Relaxed point defects in CuCd2AlTe4 (I-42m)

Each is one defect in a periodic cell, named by the atoms that it adds and removes. Nearby atoms may have rearranged, and its site needn't be the most stable one. Unless it was free, the lattice is the bulk crystal's, which may come from another functional.

One Te vacancy (Al6Cd12Cu6Te23, charge +2), relaxed in r2SCAN:
47
Lattice="3.1341 -9.4023 -6.3329 3.1341 9.4023 -6.3329 9.4023 -3.1341 6.3329" pbc="T T T"
Cd 6.237 -3.154 -9.585
Cd 9.732 -0.402 -9.091
Cd 5.882 3.461 -9.097
Te 4.666 -4.681 -7.74
Te 7.743 -1.666 -7.715
Te 4.623 1.476 -7.731
Al 6.733 -5.819 -6.737
Cu 3.177 -3.064 -6.31
Cu 9.417 -3.142 -6.344
Al 6.278 0.013 -6.286
Al 12.562 -0.015 -6.284
Cu 9.408 3.131 -6.317
Al 6.243 6.275 -6.288
Te 14.02 -4.743 -4.906
Te 10.938 -1.574 -4.931
Te 4.677 -1.542 -4.881
Te 7.886 1.571 -4.927
Te 4.677 4.656 -4.929
Te 7.926 -4.633 -4.804
Cd 9.484 -6.337 -3.157
Cd 12.45 -3.161 -3.197
Cd 6.227 -3.07 -3.155
Cd 9.41 -0.004 -3.152
Cd 3.091 0.052 -3.191
Cd 6.326 3.135 -3.218
Te 11.009 1.556 -1.452
Te 10.988 -10.954 -1.436
Te 7.869 -7.798 -1.37
Te 4.748 -4.676 -1.365
Te 10.978 -4.736 -1.401
Te 1.584 -1.552 -1.438
Te 7.826 -1.557 -1.422
Te 4.754 1.541 -1.432
Te 7.821 4.724 -1.449
Cu 12.131 5.855 -0.391
Al 9.374 3.091 -0.053
Al 9.394 -3.142 -0.006
Cu 6.326 0.003 0.004
Cu 12.534 -0.004 -0.033
Te 11.059 -7.818 1.393
Te 7.812 -4.712 1.406
Te 4.7 -1.492 1.388
Te 10.984 -1.543 1.381
Te 7.84 1.52 1.411
Cd 9.406 -6.254 3.125
Cd 6.274 -3.121 3.132
Cd 9.431 -0.039 3.131

One Te vacancy (Al6Cd12Cu6Te23, charge -2), loosely relaxed in r2SCAN:
47
Lattice="3.1341 -9.4023 -6.3329 3.1341 9.4023 -6.3329 9.4023 -3.1341 6.3329" pbc="T T T"
Cd 6.39 -2.999 -9.558
Cd 8.748 0.307 -9.477
Te 4.647 -4.442 -7.912
Te 4.893 1.67 -7.82
Te 7.87 -1.65 -7.584
Cu 3.226 3.054 -6.39
Al 6.201 -0.016 -6.314
Al 5.978 -6.003 -6.209
Cu 9.527 -3.142 -6.246
Te 14.026 -4.674 -4.89
Te 7.898 -4.589 -4.868
Te 11.034 -1.55 -4.85
Te 7.817 1.572 -4.867
Te 4.701 4.694 -4.934
Te 4.652 -1.578 -4.824
Cd 4.413 -6.969 -4.314
Cd 9.307 -6.264 -3.098
Cd 6.244 -3.176 -3.062
Cd 9.372 -0.015 -3.131
Cd 3.146 0.082 -3.109
Cd 6.177 3.085 -3.106
Cd 12.588 -3.031 -2.989
Te 4.647 -4.861 -1.508
Te 11.021 -10.948 -1.437
Te 7.823 -7.923 -1.38
Te 10.948 -4.701 -1.366
Te 1.59 -1.605 -1.433
Te 11.016 1.552 -1.423
Te 7.834 4.71 -1.442
Te 7.755 -1.5 -1.326
Te 4.531 1.693 -1.275
Cu 12.228 5.923 -0.327
Cu 6.272 -6.266 -0.003
Al 3.241 -3.197 -0.021
Al 9.364 -3.117 0.035
Al 9.385 3.107 -0.016
Al 9.503 -9.335 0.081
Cu 12.474 -6.295 0.083
Cu 6.089 0.036 0.075
Te 10.981 -1.528 1.416
Te 7.756 1.582 1.415
Te 7.842 -4.736 1.483
Te 4.501 -1.453 1.528
Te 11.27 -8.085 1.565
Cd 9.563 -6.416 3.064
Cd 6.205 -3.044 3.105
Cd 9.429 0.085 3.143

One Te vacancy (Al6Cd12Cu6Te23, charge +1, atomic moments summing to 0.5 μB), relaxed in r2SCAN:
47
Lattice="3.1341 -9.4023 -6.3329 3.1341 9.4023 -6.3329 9.4023 -3.1341 6.3329" pbc="T T T"
Cd 6.091 -3.239 -9.588
Cd 9.722 -0.383 -9.06
Cd 5.887 3.487 -9.066
Te 7.683 -1.676 -7.777
Te 4.601 1.459 -7.775
Te 4.716 -4.724 -7.636
Al 7.306 -5.279 -7.125
Cu 9.127 -3.441 -6.447
Cu 3.234 -3.086 -6.292
Al 6.256 -0.003 -6.314
Al 6.211 6.285 -6.256
Al 12.536 -0.058 -6.248
Te 14.002 -4.745 -4.955
Te 10.846 -1.686 -5.046
Te 7.886 1.553 -4.977
Te 4.637 4.642 -4.941
Te 4.684 -1.524 -4.845
Te 7.843 -4.73 -4.604
Cd 12.392 -3.176 -3.253
Cd 9.41 -0.067 -3.225
Cd 6.25 3.013 -3.248
Cd 9.557 -6.318 -3.09
Cd 6.253 -3.008 -3.096
Cd 3.161 0.124 -3.126
Te 1.59 -1.543 -1.45
Te 10.981 1.526 -1.495
Te 7.793 4.661 -1.504
Te 10.984 -10.933 -1.449
Te 7.859 -1.52 -1.364
Te 7.894 -7.8 -1.339
Te 11.031 -4.718 -1.332
Te 4.74 -4.638 -1.329
Te 4.758 1.563 -1.347
Cu 12.123 5.864 -0.425
Cu 12.513 -0.025 -0.07
Al 9.356 3.071 -0.08
Cu 6.285 -6.251 0.016
Al 9.421 -3.124 0.029
Cu 6.328 0.033 0.024
Te 11.052 -7.834 1.403
Te 7.814 -4.694 1.425
Te 4.686 -1.478 1.406
Te 10.997 -1.528 1.428
Te 7.86 1.525 1.445
Cd 9.41 -6.259 3.131
Cd 6.254 -3.108 3.154
Cd 9.5 0.04 3.195

One Te vacancy (Al6Cd12Cu6Te23, charge -3, atomic moments summing to 0.4 μB), loosely relaxed in r2SCAN:
47
Lattice="3.1341 -9.4023 -6.3329 3.1341 9.4023 -6.3329 9.4023 -3.1341 6.3329" pbc="T T T"
Cd 8.697 0.259 -9.624
Cd 6.375 -3.049 -9.53
Te 4.645 -4.496 -7.875
Te 4.894 1.66 -7.815
Te 7.865 -1.628 -7.6
Cu 3.236 3.08 -6.394
Cu 9.567 -3.111 -6.275
Al 6.206 -0.023 -6.3
Al 5.969 -6.047 -6.111
Te 14.021 -4.696 -4.867
Te 7.952 -4.567 -4.898
Te 11.049 -1.523 -4.861
Te 7.827 1.574 -4.873
Te 4.718 4.704 -4.931
Te 4.654 -1.581 -4.811
Cd 4.517 -6.771 -4.036
Cd 9.291 -6.253 -3.087
Cd 6.261 -3.224 -3.085
Cd 9.363 -0.029 -3.131
Cd 3.127 0.084 -3.099
Cd 6.162 3.075 -3.103
Cd 12.575 -3.033 -3.002
Te 4.649 -4.915 -1.56
Te 7.852 4.702 -1.456
Te 11.023 -10.946 -1.442
Te 7.781 -7.928 -1.424
Te 10.951 -4.695 -1.359
Te 1.541 -1.566 -1.439
Te 11.009 1.55 -1.427
Te 7.737 -1.519 -1.326
Te 4.53 1.685 -1.26
Cu 12.158 5.897 -0.341
Al 9.492 -9.3 0.032
Cu 6.258 -6.292 -0.046
Al 3.262 -3.147 -0.048
Al 9.352 -3.126 0.044
Al 9.381 3.102 -0.004
Cu 12.483 -6.293 0.075
Cu 6.091 0.034 0.071
Te 10.994 -1.524 1.395
Te 7.752 1.581 1.426
Te 11.266 -8.078 1.542
Te 7.822 -4.769 1.456
Te 4.531 -1.423 1.572
Cd 9.572 -6.404 3.065
Cd 6.237 -3.051 3.108
Cd 9.427 0.066 3.135

One Al vacancy (Al5Cd12Cu6Te24, charge -3), relaxed in r2SCAN:
47
Lattice="3.1341 -9.4023 -6.3329 3.1341 9.4023 -6.3329 9.4023 -3.1341 6.3329" pbc="T T T"
Cu 6.251 0.001 -12.606
Cd 6.44 -3.085 -9.437
Cd 9.322 -0.151 -9.439
Cd 6.124 3.074 -9.416
Te 4.702 -4.679 -7.758
Te 7.786 -1.526 -7.655
Te 4.755 1.511 -7.651
Cu 9.344 -3.124 -6.433
Cu 3.182 3.096 -6.428
Al 6.261 -6.287 -6.336
Cu 3.158 -3.095 -6.257
Al 12.484 -0.006 -6.321
Al 6.277 6.221 -6.331
Cu 9.393 3.101 -6.228
Te 4.739 -1.522 -5.02
Te 7.799 1.515 -5.021
Te 4.69 -7.838 -4.87
Te 7.821 -4.682 -4.913
Te 10.91 -1.597 -4.93
Te 4.697 4.654 -4.914
Te 14.106 -4.7 -4.841
Cd 9.378 -6.244 -3.158
Cd 6.094 -3.077 -3.237
Cd 3.201 -0.15 -3.233
Cd 9.343 0.137 -3.248
Cd 6.412 3.051 -3.249
Cd 12.55 3.124 -3.16
Cd 9.383 6.26 -3.167
Cd 12.593 -2.955 -3.108
Te 7.839 -1.569 -1.483
Te 4.699 1.561 -1.465
Te 10.972 -10.98 -1.411
Te 7.802 -7.833 -1.442
Te 4.724 -4.747 -1.413
Te 10.995 -4.696 -1.439
Te 1.55 -1.555 -1.381
Te 10.984 1.556 -1.403
Te 7.827 4.699 -1.404
Cu 6.29 0.005 -0.06
Al 9.422 -3.103 -0.025
Al 9.435 3.157 0.01
Te 10.969 -7.833 1.394
Te 7.852 -4.688 1.417
Te 11.007 -1.553 1.425
Te 4.729 -1.547 1.388
Te 7.823 1.561 1.415
Cd 9.43 -0.001 3.167

One interstitial Te atom (Al6Cd12Cu6Te25, charge -2), loosely relaxed in r2SCAN:
49
Lattice="3.1341 -9.4023 -6.3329 3.1341 9.4023 -6.3329 9.4023 -3.1341 6.3329" pbc="T T T"
Cd 6.233 3.005 -9.657
Cd 6.333 -3.245 -9.468
Te 4.698 -4.781 -7.778
Te 7.897 -1.596 -7.77
Te 4.665 1.491 -7.843
Cu 9.452 -3.183 -6.366
Al 6.257 -0.042 -6.376
Al 6.261 -6.331 -6.304
Cu 3.517 9.051 -6.074
Cu 8.967 3.461 -5.986
Te 4.681 -1.616 -4.951
Te 11.024 -1.577 -5.04
Te 4.649 4.639 -5.024
Te 7.903 -4.761 -4.932
Te 14.204 -4.837 -4.895
Te 4.899 -7.99 -4.77
Te 7.635 1.567 -4.787
Cd 12.521 -3.222 -3.314
Cd 9.433 -0.028 -3.297
Cd 6.297 -3.19 -3.214
Cd 3.128 0.04 -3.233
Cd 6.163 3.258 -3.092
Te 9.45 -9.269 -2.853
Cd 6.543 -9.227 -2.853
Cd 9.114 -6.403 -2.941
Te 4.627 -4.791 -1.58
Te 1.55 -1.643 -1.605
Te 11.1 1.538 -1.646
Te 7.929 4.842 -1.576
Te 10.962 -4.761 -1.496
Te 7.844 -1.56 -1.505
Te 4.699 1.536 -1.424
Te 11.461 -11.281 -0.963
Te 7.462 -7.44 -0.778
Al 9.544 3.184 -0.27
Al 9.468 -9.396 -0.246
Al 3.082 -3.214 -0.204
Cu 12.57 -6.284 -0.077
Al 9.401 -3.146 -0.072
Cu 12.522 -0.05 -0.106
Cu 6.298 -0.017 0.003
Te 8.01 1.724 1.117
Te 4.571 -1.705 1.21
Te 11.026 -7.865 1.288
Te 10.945 -1.533 1.354
Te 7.725 -4.494 1.466
Cd 9.391 -6.246 2.887
Cd 9.252 -0.106 3.185
Cd 6.498 -2.787 3.323

One interstitial Te atom (Al6Cd12Cu6Te25, charge -1, atomic moments summing to 0.7 μB), loosely relaxed in r2SCAN:
49
Lattice="3.1341 -9.4023 -6.3329 3.1341 9.4023 -6.3329 9.4023 -3.1341 6.3329" pbc="T T T"
Cd 6.231 3.019 -9.635
Cd 6.32 -3.228 -9.489
Te 4.694 -4.759 -7.786
Te 7.884 -1.606 -7.776
Te 4.672 1.512 -7.828
Cu 9.428 -3.184 -6.369
Cu 3.173 -3.142 -6.407
Al 6.268 -0.032 -6.386
Al 6.27 -6.312 -6.335
Cu 3.524 9.047 -6.117
Cu 8.99 3.489 -6.042
Te 4.691 -1.601 -4.961
Te 10.994 -1.597 -5.012
Te 4.66 4.64 -5.007
Te 14.193 -4.799 -4.913
Te 7.887 -4.744 -4.938
Te 4.853 -7.956 -4.829
Te 7.71 1.575 -4.84
Cd 12.536 -3.205 -3.283
Cd 9.431 -0.021 -3.263
Cd 6.302 -3.158 -3.224
Cd 3.146 0.042 -3.237
Cd 6.193 3.217 -3.126
Cd 9.224 -6.365 -3.029
Cd 6.466 -9.293 -2.941
Te 9.432 -9.28 -2.662
Te 4.619 -4.739 -1.587
Te 1.588 -1.654 -1.602
Te 11.072 1.535 -1.587
Te 10.979 -4.75 -1.486
Te 7.838 -1.553 -1.488
Te 7.894 4.802 -1.54
Te 4.713 1.536 -1.431
Te 11.445 -11.335 -1.07
Te 7.438 -7.424 -0.934
Al 3.092 -3.204 -0.159
Al 9.513 3.173 -0.219
Al 9.468 -9.436 -0.118
Al 9.411 -3.141 -0.076
Cu 12.528 -0.044 -0.088
Cu 6.293 -0.014 0
Te 7.965 1.7 1.195
Te 11.025 -7.853 1.306
Te 4.597 -1.669 1.261
Te 7.76 -4.551 1.44
Te 10.955 -1.538 1.357
Cd 9.386 -6.276 2.946
Cd 9.295 -0.088 3.178
Cd 6.419 -2.882 3.276

One interstitial Al atom (Al7Cd12Cu6Te24, charge +3), relaxed in r2SCAN:
49
Lattice="3.1341 -9.4023 -6.3329 3.1341 9.4023 -6.3329 9.4023 -3.1341 6.3329" pbc="T T T"
Cd 9.388 -0.067 -9.559
Cd 6.309 -3.107 -9.519
Cd 6.306 3.094 -9.438
Te 7.817 -1.545 -7.752
Te 4.812 -4.665 -7.709
Te 4.61 1.645 -7.735
Cu 9.386 -3.067 -6.369
Al 6.233 0.056 -6.387
Cu 9.412 3.082 -6.363
Cu 3.125 -9.35 -6.311
Al 6.303 -6.318 -6.283
Cu 3.155 -3.214 -6.34
Al 12.542 -0.028 -6.337
Al 6.272 6.249 -6.335
Te 4.593 -1.503 -4.984
Te 7.774 1.646 -4.956
Te 4.629 4.687 -4.958
Te 4.692 -7.858 -4.901
Te 7.906 -4.672 -4.944
Te 14.15 -4.629 -4.887
Te 10.978 -1.627 -4.939
Cd 6.018 -3.291 -3.429
Cd 9.393 0.032 -3.426
Cd 12.555 -3.106 -3.156
Cd 6.212 3.183 -3.201
Cd 9.132 -6.119 -2.93
Cd 3.379 -0.176 -2.873
Te 7.932 -1.634 -1.471
Te 10.879 1.646 -1.477
Te 7.757 4.784 -1.468
Te 10.946 -11.036 -1.417
Te 7.763 -7.927 -1.404
Te 11.053 -4.785 -1.437
Te 4.758 -4.706 -1.407
Te 1.501 -1.565 -1.37
Te 4.846 1.57 -1.342
Al 9.426 -3.331 0.008
Cu 6.436 -0.03 0.016
Al 9.414 0.002 0.005
Cu 12.376 0.029 -0.004
Al 9.384 3.36 -0.009
Te 11.059 -7.919 1.392
Te 7.773 -4.782 1.426
Te 4.75 -1.547 1.361
Te 10.908 -1.614 1.482
Te 7.927 1.622 1.476
Cd 9.661 -6.148 2.946
Cd 6.241 -3.118 3.13
Cd 9.42 0.03 3.434

Cu in place of one Te atom (Al6Cd12Cu7Te23, charge +1), loosely relaxed in r2SCAN:
48
Lattice="3.1341 -9.4023 -6.3329 3.1341 9.4023 -6.3329 9.4023 -3.1341 6.3329" pbc="T T T"
Cd 6.275 -3.141 -9.563
Cd 9.692 -0.377 -9.133
Te 4.853 1.666 -7.898
Te 4.651 -4.604 -7.767
Te 7.757 -1.651 -7.673
Cu 3.208 3.122 -6.428
Cu 9.349 -3.186 -6.28
Al 6.234 0.06 -6.314
Cu 9.349 3.17 -6.303
Al 6.281 6.217 -6.336
Al 5.987 -6.306 -6.164
Al 12.524 0.044 -6.232
Cu 3.733 -7.188 -6.017
Te 7.736 -4.739 -4.883
Te 14.058 -4.68 -4.88
Te 10.92 -1.58 -4.898
Te 4.657 -1.541 -4.919
Te 7.807 1.626 -4.872
Te 4.694 4.663 -4.927
Cd 3.508 -6.446 -3.488
Cd 9.395 -6.226 -3.172
Cd 6.272 -3.074 -3.161
Cd 9.384 0.039 -3.16
Cd 3.186 0.084 -3.161
Cd 9.452 6.206 -3.173
Cd 12.533 -3.06 -3.113
Cd 6.209 3.143 -3.078
Te 4.718 -4.734 -1.486
Te 11.066 -10.863 -1.368
Te 7.835 -7.783 -1.363
Te 10.959 -4.666 -1.427
Te 1.63 -1.503 -1.39
Te 7.792 -1.495 -1.401
Te 11.001 1.576 -1.428
Te 7.82 4.755 -1.396
Te 4.587 1.634 -1.296
Cu 12.347 6.072 -0.171
Cu 12.494 -6.22 -0.005
Al 9.394 -3.08 -0.013
Cu 6.224 0.065 -0.02
Al 9.395 3.133 -0.015
Te 7.869 -4.73 1.412
Te 4.741 -1.548 1.411
Te 11.038 -1.523 1.366
Te 7.787 1.585 1.4
Te 11.055 -7.835 1.464
Cd 9.488 0.097 3.06
Cd 9.464 -6.241 3.212

Cu in place of one Te atom (Al6Cd12Cu7Te23, charge +3), relaxed in r2SCAN:
48
Lattice="3.1341 -9.4023 -6.3329 3.1341 9.4023 -6.3329 9.4023 -3.1341 6.3329" pbc="T T T"
Cd 6.383 -2.982 -9.737
Cd 9.733 -0.411 -9.033
Cd 5.948 3.401 -9
Te 4.861 -4.63 -7.817
Te 7.77 -1.715 -7.669
Te 4.632 1.411 -7.706
Al 6.808 -5.907 -6.677
Cu 3.16 3.083 -6.365
Cu 3.187 -3.218 -6.288
Cu 9.411 -3.231 -6.31
Al 6.274 -0.05 -6.253
Cu 9.415 3.091 -6.25
Al 6.285 6.252 -6.252
Al 12.506 -0.053 -6.194
Te 13.996 -4.701 -4.927
Te 4.684 -1.643 -4.872
Te 10.893 -1.642 -4.883
Te 7.871 1.528 -4.899
Te 4.701 4.622 -4.934
Te 7.95 -4.703 -4.743
Cd 3.167 0.01 -3.193
Cd 6.355 3.141 -3.199
Cd 9.513 -6.392 -3.092
Cd 12.424 -3.197 -3.15
Cd 6.266 -3.102 -3.119
Cd 9.396 -0.027 -3.132
Cd 12.467 3.289 -3.019
Te 10.982 -10.949 -1.389
Te 7.859 -1.596 -1.384
Te 1.658 -1.511 -1.368
Te 4.821 1.496 -1.432
Te 11.021 1.506 -1.425
Te 7.861 4.725 -1.439
Te 7.874 -7.821 -1.306
Te 11.017 -4.804 -1.344
Te 4.801 -4.691 -1.312
Cu 12.057 -8.732 -0.643
Cu 12.2 5.895 -0.346
Al 9.4 3.07 -0.053
Al 9.434 -3.176 0.015
Cu 6.366 -0.03 0.019
Te 7.837 -4.731 1.43
Te 11.035 -1.591 1.402
Te 4.697 -1.457 1.412
Te 7.853 1.52 1.414
Te 10.974 -7.845 1.552
Cd 6.23 -3.145 3.067
Cd 9.502 -0.015 3.058

Cu in place of one Te atom (Al6Cd12Cu7Te23, charge -3), relaxed in r2SCAN:
48
Lattice="3.1341 -9.4023 -6.3329 3.1341 9.4023 -6.3329 9.4023 -3.1341 6.3329" pbc="T T T"
Cd 6.076 1.739 -10.383
Cd 6.313 -3.036 -9.421
Te 7.945 -1.422 -7.808
Te 4.795 -4.685 -7.72
Te 4.731 1.628 -7.743
Cu 9.366 -3.069 -6.359
Al 6.251 -0.051 -6.358
Al 6.287 -6.52 -6.258
Cu 3.176 -3.248 -6.251
Cu 15.399 -3.038 -6.156
Cu 4.908 -8.205 -5.544
Te 7.881 1.595 -5.003
Te 4.676 4.815 -4.951
Te 13.959 -4.775 -4.882
Te 7.868 -4.682 -4.948
Te 4.698 -1.598 -4.852
Te 10.994 -1.549 -4.907
Cd 6.337 3.229 -3.314
Cd 9.377 -6.245 -3.162
Cd 9.375 0.016 -3.195
Cd 6.225 -3.287 -3.099
Cd 12.495 -3.11 -3.065
Cd 3.168 0.057 -3.109
Cd 5.589 -8.055 -3.041
Te 4.917 1.604 -1.561
Te 10.907 -10.952 -1.476
Te 4.516 -4.746 -1.456
Te 10.964 1.608 -1.463
Te 7.828 4.787 -1.467
Te 7.832 -1.595 -1.425
Te 7.911 -7.765 -1.319
Te 10.999 -4.77 -1.329
Te 1.464 -1.335 -1.298
Cu 6.262 -6.114 -0.058
Al 9.418 -3.135 0.031
Al 3.195 -2.982 -0.018
Cu 6.206 -0.077 -0.017
Cu 12.538 0.074 -0.017
Al 9.295 3.099 -0.022
Al 9.504 -9.299 0.07
Te 11.007 -1.512 1.423
Te 7.768 1.492 1.421
Te 7.813 -4.645 1.492
Te 4.451 -1.26 1.496
Te 11.189 -7.995 1.636
Cd 6.113 -2.905 3.02
Cd 9.562 -6.216 3.183
Cd 9.453 0.06 3.235

Cu in place of one Te atom (Al6Cd12Cu7Te23, charge +2, atomic moments summing to 0.5 μB), relaxed in r2SCAN:
48
Lattice="3.1341 -9.4023 -6.3329 3.1341 9.4023 -6.3329 9.4023 -3.1341 6.3329" pbc="T T T"
Cd 6.222 -3.137 -9.667
Cd 9.725 -0.402 -9.021
Cd 5.943 3.416 -8.98
Te 4.856 -4.696 -7.707
Te 7.727 -1.727 -7.715
Te 4.62 1.404 -7.732
Al 7.408 -5.358 -7.065
Cu 9.227 -3.419 -6.353
Cu 3.152 3.078 -6.369
Cu 3.2 -3.229 -6.28
Al 6.264 -0.062 -6.272
Cu 9.431 3.103 -6.279
Al 12.517 -0.075 -6.184
Al 6.256 6.255 -6.231
Te 10.857 -1.714 -4.973
Te 14 -4.728 -4.946
Te 4.677 -1.622 -4.854
Te 7.892 1.509 -4.947
Te 4.685 4.61 -4.928
Te 7.9 -4.758 -4.573
Cd 12.399 -3.212 -3.191
Cd 9.416 -0.077 -3.185
Cd 6.305 3.006 -3.218
Cd 9.575 -6.379 -3.056
Cd 6.272 -3.047 -3.091
Cd 3.226 0.084 -3.141
Cd 12.445 3.296 -3.004
Te 7.829 4.674 -1.474
Te 10.974 -10.968 -1.417
Te 7.883 -1.567 -1.353
Te 1.665 -1.509 -1.384
Te 10.997 1.488 -1.443
Te 7.906 -7.83 -1.3
Te 11.042 -4.78 -1.298
Te 4.787 -4.666 -1.297
Te 4.819 1.514 -1.347
Cu 11.95 -8.703 -0.646
Cu 12.185 5.87 -0.376
Al 9.379 3.055 -0.056
Al 9.441 -3.162 0.037
Cu 6.37 -0.019 0.028
Te 7.822 -4.718 1.44
Te 11.036 -1.582 1.432
Te 4.682 -1.45 1.419
Te 7.865 1.508 1.44
Te 10.954 -7.831 1.584
Cd 6.199 -3.138 3.081
Cd 9.557 0.034 3.109

Cu in place of one Te atom (Al6Cd12Cu7Te23, charge -2, atomic moments summing to 0.5 μB), relaxed in r2SCAN:
48
Lattice="3.1341 -9.4023 -6.3329 3.1341 9.4023 -6.3329 9.4023 -3.1341 6.3329" pbc="T T T"
Cd 6.166 1.72 -10.316
Cd 6.271 -3.064 -9.427
Te 7.897 -1.454 -7.783
Te 4.743 1.654 -7.759
Te 4.786 -4.684 -7.689
Al 6.33 -6.486 -6.256
Cu 9.386 -3.054 -6.335
Al 6.232 -0.01 -6.334
Cu 3.153 -3.239 -6.241
Cu 15.347 -3.033 -6.125
Cu 4.874 -8.172 -5.651
Te 7.881 1.61 -4.991
Te 7.857 -4.649 -4.937
Te 4.686 -1.584 -4.861
Te 10.976 -1.524 -4.902
Te 4.667 4.816 -4.942
Te 13.937 -4.762 -4.847
Cd 5.864 -8.794 -3.347
Cd 6.343 3.244 -3.309
Cd 9.371 -6.207 -3.157
Cd 9.373 0.037 -3.176
Cd 6.214 -3.244 -3.094
Cd 3.186 0.082 -3.115
Cd 12.469 -3.088 -3.05
Te 4.928 1.616 -1.551
Te 4.497 -4.728 -1.478
Te 10.971 1.63 -1.451
Te 10.908 -10.876 -1.425
Te 7.788 -7.739 -1.405
Te 7.831 -1.574 -1.419
Te 7.818 4.795 -1.447
Te 10.989 -4.758 -1.32
Te 1.488 -1.281 -1.256
Cu 6.224 -6.091 -0.063
Al 9.414 -3.113 0.034
Al 3.164 -3.003 -0.017
Cu 6.246 -0.029 -0.016
Cu 12.534 0.083 -0.013
Al 9.295 3.111 -0.016
Al 9.41 -9.237 0.055
Te 11.006 -1.498 1.427
Te 7.773 1.522 1.444
Te 7.812 -4.65 1.477
Te 4.558 -1.341 1.482
Te 11.135 -7.973 1.615
Cd 6.192 -2.959 3.107
Cd 9.544 -6.182 3.197
Cd 9.465 0.087 3.23

Cu in place of one Al atom (Al5Cd12Cu7Te24, charge -2), relaxed in r2SCAN:
48
Lattice="3.1341 -9.4023 -6.3329 3.1341 9.4023 -6.3329 9.4023 -3.1341 6.3329" pbc="T T T"
Cu 6.259 0 -12.636
Cd 6.372 -3.099 -9.463
Cd 9.345 -0.092 -9.462
Cd 6.179 3.091 -9.446
Te 4.696 -4.681 -7.758
Te 7.821 -1.561 -7.7
Te 4.715 1.546 -7.698
Cu 9.37 -3.13 -6.385
Cu 3.161 3.109 -6.38
Al 6.263 -6.277 -6.334
Cu 3.144 -3.111 -6.295
Cu 6.272 -0.004 -6.332
Al 12.501 -0.004 -6.324
Cu 9.392 3.111 -6.275
Al 6.274 6.234 -6.33
Te 4.71 -1.56 -4.972
Te 7.826 1.547 -4.963
Te 4.686 -7.841 -4.891
Te 7.833 -4.684 -4.909
Te 14.111 -4.696 -4.874
Te 10.925 -1.592 -4.92
Te 4.694 4.663 -4.911
Cd 9.387 -6.255 -3.159
Cd 6.164 -3.097 -3.207
Cd 3.186 -0.095 -3.205
Cd 9.361 0.078 -3.213
Cd 6.353 3.076 -3.214
Cd 12.544 3.123 -3.162
Cd 9.391 6.26 -3.166
Cd 12.577 -3.03 -3.132
Te 7.833 -1.569 -1.45
Te 10.973 -10.98 -1.414
Te 7.807 -7.83 -1.434
Te 4.719 -4.738 -1.416
Te 10.991 -4.705 -1.433
Te 1.553 -1.561 -1.397
Te 4.705 1.556 -1.439
Te 10.984 1.552 -1.408
Te 7.826 4.704 -1.409
Al 9.417 -3.121 -0.01
Cu 6.282 0 -0.03
Al 9.421 3.145 0.004
Te 10.974 -7.831 1.403
Te 7.839 -4.704 1.418
Te 4.724 -1.553 1.402
Te 10.999 -1.557 1.429
Te 7.823 1.557 1.419
Cd 9.42 -0.002 3.168

Cu in place of one Al atom (Al5Cd12Cu7Te24, charge -1, atomic moments summing to 0.8 μB), relaxed in r2SCAN:
48
Lattice="3.1341 -9.4023 -6.3329 3.1341 9.4023 -6.3329 9.4023 -3.1341 6.3329" pbc="T T T"
Cu 6.263 0.004 -12.642
Cd 6.334 -3.11 -9.466
Cd 9.369 -0.059 -9.484
Cd 6.206 3.105 -9.463
Te 4.691 -4.683 -7.755
Te 7.814 -1.537 -7.724
Te 4.729 1.53 -7.722
Cu 9.365 -3.116 -6.373
Cu 3.167 3.097 -6.363
Al 6.264 -6.276 -6.336
Cu 3.139 -3.116 -6.298
Cu 6.273 -0.002 -6.293
Al 12.514 -0.001 -6.336
Cu 9.401 3.114 -6.288
Al 6.275 6.242 -6.333
Te 4.698 -1.567 -4.971
Te 7.848 1.553 -4.96
Te 4.686 -7.842 -4.898
Te 7.826 -4.675 -4.912
Te 14.115 -4.692 -4.885
Te 10.926 -1.582 -4.924
Te 4.697 4.655 -4.906
Cd 9.391 -6.255 -3.166
Cd 6.171 -3.093 -3.193
Cd 3.174 -0.09 -3.189
Cd 9.364 0.062 -3.191
Cd 6.338 3.066 -3.196
Cd 12.554 -3.062 -3.142
Te 10.978 -10.984 -1.417
Te 7.811 -7.825 -1.434
Te 4.717 -4.736 -1.412
Te 10.984 -4.711 -1.431
Te 1.549 -1.563 -1.394
Te 7.826 -1.565 -1.444
Te 4.704 1.547 -1.435
Te 10.998 1.548 -1.41
Te 7.819 4.712 -1.415
Al 9.409 -3.125 -0.012
Cu 6.278 -0.004 -0.024
Al 9.417 3.137 0.018
Te 10.976 -7.834 1.407
Te 7.836 -4.707 1.419
Te 4.722 -1.555 1.408
Te 11.002 -1.563 1.427
Te 7.818 1.55 1.417
Cd 9.419 -6.271 3.162
Cd 6.267 -3.136 3.163
Cd 9.414 0.001 3.169

Cd in place of one Te atom (Al6Cd13Cu6Te23, charge -4), relaxed in r2SCAN:
48
Lattice="3.1341 -9.4023 -6.3329 3.1341 9.4023 -6.3329 9.4023 -3.1341 6.3329" pbc="T T T"
Cd 6.237 -3.005 -9.428
Te 7.94 -1.348 -7.892
Te 4.82 -4.649 -7.722
Te 4.706 1.657 -7.709
Cu 9.365 -2.967 -6.436
Al 6.263 -0.024 -6.386
Cu 3.189 -3.189 -6.35
Al 6.22 -6.527 -5.737
Cd 4.069 -7.96 -5.521
Te 13.993 -4.731 -4.973
Te 7.954 -4.527 -4.9
Te 4.693 -1.559 -4.88
Te 10.999 -1.539 -4.92
Te 7.843 1.602 -4.948
Te 4.627 4.75 -4.92
Cd 6.179 -8.395 -3.655
Cd 9.21 6.317 -3.303
Cd 9.394 0.019 -3.191
Cd 6.178 3.1 -3.21
Cd 3.804 -6.688 -3.145
Cd 9.327 -6.19 -3.103
Cd 6.29 -3.135 -3.135
Cd 12.595 -3.063 -3.141
Cd 3.147 0.046 -3.095
Te 10.859 -11.028 -1.56
Te 1.494 -1.686 -1.574
Te 7.749 4.723 -1.461
Te 11.032 -4.675 -1.372
Te 7.832 -1.511 -1.376
Te 4.704 1.607 -1.392
Te 10.935 1.595 -1.428
Te 7.903 -7.827 -1.314
Te 4.751 -4.654 -1.336
Cu 12.236 5.92 -0.346
Al 9.525 -9.347 0.044
Cu 6.34 -6.232 0.028
Al 3.118 -3.104 -0.004
Al 9.428 -3.099 0.021
Cu 6.141 -0.043 -0.004
Cu 12.486 0.013 0.019
Al 9.249 3.089 0.02
Te 7.846 -4.661 1.446
Te 11.215 -7.987 1.488
Te 4.493 -1.454 1.457
Te 10.943 -1.503 1.494
Te 7.683 1.507 1.467
Cd 9.453 -6.453 2.973
Cd 9.412 0.146 3.292
